Relaxed crystal structures

MgTiN2 (P2/c), relaxed in r2SCAN:
{"group": "P2/c", "cell": {"a": 5.275, "b": 3.012, "c": 5.222, "beta": 109.19}, "sites": [["Mg", "2e", 0, 0.2433, 0.25], ["Ti", "2f", 0.5, 0.7287, 0.25], ["N", "4g", 0.2703, 0.2586, 0.0065]]}
